Relaxed structures: I4/m Hf5Te4(110) on C2/m Hf2Te(001)

1 cell of Hf5Te4(110) on 1 of Hf2Te(001), with [001] along [010]; the film is strained by +0.5% and −1.0% in the plane and +0.4% along its normal. The learned potential PET-MAD placed the film on the substrate, for up to three pairs of terminations. DFT then relaxed up to 6 Å on each side of the interface, with the rest of the substrate held and the rest of the film rigid, and the same atoms of each slab alone.

The interface (26 Hf and 16 Te atoms), relaxed in r2SCAN+rVV10:
42
Lattice="3.7347 0 0 -1.8674 7.5784 0 0 0 46.08" pbc="T T F"
Te 0 2.062 6.682
Hf 1.865 4.18 7.078
Te 0.002 6.34 7.364
Hf 1.867 1.331 8.896
Hf -0.001 3.804 9.34
Hf 1.868 6.261 9.695
Hf 0 1.228 11.253
Hf 1.867 3.679 11.654
Hf 0 6.121 12.06
Te 1.867 1.16 13.514
Hf 0 3.266 14.227
Te 1.867 5.481 14.202
Te 0 1.948 16.798
Hf 1.867 4.164 16.773
Te 0 6.27 17.485
Hf 1.867 1.309 18.939
Hf 0 3.751 19.346
Hf 1.867 6.202 19.747
Hf -0.001 1.279 21.292
Hf 1.875 3.726 21.696
Hf 0 6.168 22.101
Te 1.866 1.211 23.547
Hf 0 3.318 24.238
Te 1.87 5.525 24.25
Te 0.003 2.004 26.796
Hf 1.869 4.22 26.853
Te 0.002 6.321 27.533
Hf 1.872 1.315 28.895
Hf 0 3.774 29.318
Hf 1.864 6.227 29.746
Te -0.001 1.23 31.096
Hf 1.865 3.341 31.751
Te -0.002 5.553 31.856
Te 1.865 2.016 34.329
Hf -0.002 4.227 34.433
Te 1.865 6.335 35.109
Hf -0.002 1.336 36.461
Hf 1.862 3.792 36.821
Hf -0.002 6.254 37.338
Te 1.865 1.204 38.724
Hf -0.006 3.346 39.022
Te 1.864 5.489 39.441

The slab of C2/m Hf2Te(001) alone (16 Hf and 8 Te atoms), relaxed in r2SCAN+rVV10:
24
Lattice="3.7347 0 0 -1.8674 7.5784 0 0 0 30.72" pbc="T T F"
Te 0 2.062 6.548
Hf 1.865 4.18 6.944
Te 0.002 6.34 7.23
Hf 1.867 1.331 8.763
Hf -0.001 3.804 9.207
Hf 1.868 6.261 9.562
Hf 0 1.228 11.12
Hf 1.867 3.679 11.521
Hf 0 6.121 11.927
Te 1.867 1.16 13.381
Hf 0 3.266 14.093
Te 1.867 5.481 14.069
Hf 1.867 4.164 16.64
Te 0 1.948 16.664
Te 0 6.27 17.352
Hf 1.867 1.309 18.806
Hf 0 3.751 19.212
Hf 1.867 6.202 19.613
Hf 0.003 1.206 21.184
Hf 1.876 3.627 21.542
Hf 0 6.08 21.977
Te 1.869 1.08 23.475
Hf 0.003 3.243 23.804
Te 1.866 5.385 24.188

The strained slab of I4/m Hf5Te4(110) alone (10 Hf and 8 Te atoms), relaxed in r2SCAN+rVV10:
18
Lattice="3.7347 0 0 -1.8674 7.5784 0 0 0 25.92" pbc="T T F"
Te 0.021 2.073 6.618
Hf 1.882 4.212 7.038
Te 0.013 6.349 7.335
Hf 1.89 1.259 8.731
Hf 0.013 3.784 9.237
Hf 1.877 6.263 9.585
Te 0.014 1.229 10.942
Hf 1.88 3.337 11.618
Te 0.013 5.549 11.723
Te 1.88 2.012 14.196
Hf 0.013 4.223 14.3
Te 1.88 6.33 14.976
Hf 0.013 1.332 16.328
Hf 1.876 3.788 16.688
Hf 0.013 6.249 17.205
Te 1.879 1.2 18.591
Hf 0.009 3.342 18.89
Te 1.879 5.484 19.308
